Relaxed surfaces of YScMn3FeGe4 (Pmm2)

Miller indices refer to the conventional cell with roughly a = 3.9 Å, b = 3.9 Å, c = 10.9 Å. A slab's termination, or an adsorbate's site, needn't be the most stable one. Unless it was free, the lattice is the bulk crystal's, which may come from another functional.

A (001) slab (2 Fe, 8 Ge, 6 Mn, 2 Sc and 2 Y atoms, net moment 11.7 μB), relaxed in r2SCAN with the first 6 atoms held:
20
Lattice="3.9559 0 0 0 7.946 0 0 0 26.1521" pbc="T T F"
Ge 1.978 1.986 11.704
Ge 1.978 5.959 11.704
Y 0 0 12.953
Y 0 3.973 12.953
Ge 1.978 1.986 14.211
Ge 1.978 5.959 14.211
Sc 1.978 5.959 8.088
Ge 0 4.046 8.653
Ge 0 7.873 8.653
Mn 0 1.986 10.127
Fe 1.978 0.013 10.202
Fe 1.978 3.96 10.202
Mn 0 5.959 10.304
Mn 0 1.986 15.698
Mn 1.978 3.978 15.767
Mn 1.978 7.941 15.767
Mn 0 5.959 15.899
Ge 0 0.081 17.404
Ge 0 3.892 17.404
Sc 1.978 1.986 17.934

A (001) slab (1 Fe, 4 Ge, 3 Mn, 1 Sc and 1 Y atoms, net moment 5.4 μB), relaxed in r2SCAN with the first 5 atoms held:
10
Lattice="3.9559 0 0 0 3.973 0 0 0 24.9032" pbc="T T F"
Mn 1.978 0 10.442
Mn 0 1.986 10.441
Ge 0 0 11.95
Sc 1.978 1.986 13.2
Ge 0 0 14.363
Y 0 0 8.004
Ge 1.978 1.986 8.754
Fe 1.978 0 15.797
Mn 0 1.986 15.762
Ge 1.978 1.986 17.138

A (013) slab (4 Fe, 16 Ge, 12 Mn, 4 Sc and 4 Y atoms, net moment 22.5 μB), relaxed in r2SCAN with the first 20 atoms held:
40
Lattice="3.9559 0 0 0 16.1192 0 0 0 24.719" pbc="T T F"
Mn 0 15.077 10.325
Mn 1.978 6.965 10.383
Ge 0 1.387 10.607
Ge 1.978 9.466 10.587
Y 0 11.782 10.993
Sc 1.978 3.64 11.084
Ge 1.978 14.092 11.407
Ge 0 5.95 11.498
Fe 1.978 0.418 11.672
Mn 0 8.434 11.719
Mn 0 1.896 13
Mn 1.978 9.903 13.058
Ge 0 4.325 13.282
Ge 1.978 12.404 13.261
Y 0 14.72 13.668
Sc 1.978 6.577 13.759
Ge 1.978 0.911 14.082
Ge 0 8.887 14.173
Fe 1.978 3.356 14.347
Mn 0 11.372 14.394
Mn 1.978 4.134 7.797
Ge 1.978 6.646 7.828
Ge 0 14.926 7.849
Mn 0 12.435 7.885
Y 0 8.764 8.42
Ge 1.978 11.098 8.54
Sc 1.978 0.702 8.631
Ge 0 2.881 8.631
Mn 0 5.49 8.986
Fe 1.978 13.731 8.956
Mn 0 4.748 15.664
Mn 1.978 12.764 15.793
Sc 1.978 9.616 16.128
Ge 1.978 15.398 16.124
Ge 0 7.339 16.182
Y 0 1.569 16.28
Fe 1.978 6.056 16.513
Ge 1.978 3.653 16.828
Ge 0 11.536 16.92
Mn 0 14.08 16.979

A (103) slab (4 Fe, 16 Ge, 12 Mn, 4 Sc and 4 Y atoms, net moment 22.6 μB), relaxed in r2SCAN with the first 20 atoms held:
40
Lattice="3.973 0 0 0 16.0814 0 0 0 24.6912" pbc="T T F"
Fe 0 1.091 10.32
Mn 1.986 9.175 10.367
Ge 1.986 6.682 10.571
Ge 0 14.741 10.592
Y 0 4.372 10.976
Sc 1.986 12.496 11.068
Ge 1.986 2.07 11.39
Ge 0 10.194 11.48
Mn 1.986 15.704 11.644
Mn 0 7.716 11.702
Mn 1.986 6.256 13.036
Fe 0 14.253 12.989
Ge 1.986 3.762 13.24
Ge 0 11.822 13.261
Y 0 1.453 13.646
Sc 1.986 9.577 13.737
Ge 0 7.274 14.15
Ge 1.986 15.232 14.059
Mn 1.986 12.784 14.314
Mn 0 4.797 14.372
Ge 1.986 9.476 7.82
Mn 1.986 11.98 7.783
Ge 0 1.216 7.861
Fe 0 3.659 8.073
Y 0 7.365 8.421
Ge 1.986 4.981 8.478
Ge 0 13.241 8.604
Sc 1.986 15.402 8.584
Mn 1.986 2.381 8.974
Mn 0 10.641 8.973
Fe 0 11.358 15.685
Mn 1.986 3.413 15.783
Ge 1.986 0.771 16.091
Sc 1.986 6.544 16.122
Ge 0 8.77 16.129
Y 0 14.569 16.235
Mn 1.986 10.051 16.746
Ge 1.986 12.503 16.808
Mn 0 2.068 16.939
Ge 0 4.62 16.902

A (012) slab (8 Fe, 32 Ge, 24 Mn, 8 Sc and 8 Y atoms, net moment 43.7 μB), relaxed in r2SCAN with the first 26 atoms held:
80
Lattice="3.9559 0 0 0 26.9002 0 0 0 28.1683" pbc="T T F"
Sc 1.978 1.428 12.531
Mn 1.978 4.826 12.505
Fe 1.978 11.604 12.467
Sc 1.978 14.878 12.531
Mn 1.978 18.276 12.505
Fe 1.978 25.054 12.467
Ge 1.978 7.237 13.202
Ge 1.978 20.687 13.202
Ge 0 3.61 13.396
Ge 0 17.06 13.396
Mn 0 6.001 14.107
Y 0 9.426 14.061
Mn 0 12.788 14.061
Mn 0 19.451 14.107
Y 0 22.876 14.061
Mn 0 26.238 14.061
Ge 0 1.663 14.821
Ge 0 15.113 14.821
Ge 1.978 11.607 14.926
Ge 1.978 25.058 14.926
Fe 1.978 0.501 15.672
Sc 1.978 3.775 15.737
Mn 1.978 7.173 15.711
Fe 1.978 13.951 15.672
Sc 1.978 17.225 15.737
Mn 1.978 20.624 15.711
Y 0 4.788 7.89
Mn 0 8.397 7.959
Mn 0 21.843 8.021
Ge 1.978 6.961 8.289
Ge 0 10.824 8.43
Ge 1.978 20.504 8.486
Ge 0 24.275 8.468
Mn 1.978 2.547 9.287
Fe 1.978 9.433 9.264
Mn 1.978 15.974 9.349
Fe 1.978 22.94 9.329
Sc 1.978 12.495 9.573
Sc 1.978 25.959 9.567
Ge 0 1.187 9.901
Ge 1.978 18.405 9.927
Ge 1.978 4.955 10.034
Ge 0 14.637 9.965
Mn 0 17.108 10.834
Y 0 20.523 10.844
Mn 0 3.58 10.855
Y 0 7.121 10.861
Mn 0 10.44 10.893
Mn 0 23.905 10.928
Ge 0 12.832 11.643
Ge 0 26.3 11.641
Ge 1.978 9.261 11.741
Ge 1.978 22.718 11.754
Ge 1.978 9.569 16.386
Ge 1.978 23.043 16.423
Ge 0 5.853 16.597
Ge 0 19.355 16.58
Mn 0 1.722 17.257
Mn 0 8.3 17.269
Y 0 11.719 17.31
Mn 0 15.114 17.259
Mn 0 21.792 17.301
Y 0 25.188 17.282
Ge 1.978 0.404 18.079
Ge 1.978 13.855 18.214
Ge 0 17.541 18.325
Fe 1.978 16.24 18.411
Ge 0 4.055 18.472
Fe 1.978 2.756 18.596
Sc 1.978 6.239 18.679
Sc 1.978 19.747 18.654
Mn 1.978 9.385 18.926
Mn 1.978 22.906 18.981
Ge 1.978 11.872 19.705
Ge 0 7.981 19.787
Ge 0 21.479 19.815
Ge 1.978 25.459 19.902
Y 0 0.778 20.165
Mn 0 10.485 20.368
Mn 0 23.962 20.381
